Relaxed surfaces of MgSnCu2S4 (I-42m)

Miller indices refer to the conventional cell with roughly a = 5.5 Å, c = 10.7 Å. A slab's termination, or an adsorbate's site, needn't be the most stable one. Unless it was free, the lattice is the bulk crystal's, which may come from another functional.

A (001) slab (6 Cu, 3 Mg, 12 S and 3 Sn atoms), relaxed in r2SCAN+rVV10:
24
Lattice="5.5024 0 0 0 5.5024 0 0 0 30.4617" pbc="T T F"
Cu 0 2.751 8.206
S 4.024 1.239 8.34
S 1.478 4.263 8.34
Sn 0 0 9.833
Mg 2.751 2.751 9.828
S 1.364 1.365 11.316
S 4.139 4.137 11.316
Cu 2.751 0 12.539
Cu 0 2.751 12.535
S 4.12 1.384 13.764
S 1.383 4.118 13.764
Mg 0 0 15.231
Sn 2.751 2.751 15.231
S 1.383 1.384 16.697
S 4.12 4.118 16.697
Cu 2.751 0 17.922
Cu 0 2.751 17.927
S 4.139 1.365 19.146
S 1.364 4.137 19.146
Sn 0 0 20.629
Mg 2.751 2.751 20.634
S 1.478 1.239 22.122
S 4.024 4.263 22.122
Cu 0 2.751 22.256

A (001) slab (6 Cu, 3 Mg, 12 S and 3 Sn atoms), relaxed in r2SCAN+rVV10 with the first 8 atoms held:
24
Lattice="5.5024 0 0 0 5.5024 0 0 0 29.2372" pbc="T T F"
Cu 2.751 0 12.541
Cu 0 2.751 12.541
S 4.134 1.369 13.765
S 1.369 4.134 13.765
Sn 0 0 15.231
Mg 2.751 2.751 15.231
S 1.369 1.369 16.697
S 4.134 4.134 16.697
Cu 2.751 0 7.517
Cu 0 2.751 7.517
S 4.348 1.154 8.134
S 1.154 4.348 8.134
Sn 2.751 2.751 9.686
Mg 0 0 9.982
S 1.404 1.404 11.319
S 4.098 4.098 11.319
Cu 2.751 0 17.975
Cu 0 2.751 17.975
S 4.103 1.399 19.141
S 1.399 4.103 19.141
Mg 0 0 20.667
Sn 2.751 2.751 20.739
S 1.384 1.384 22.07
S 4.118 4.118 22.07
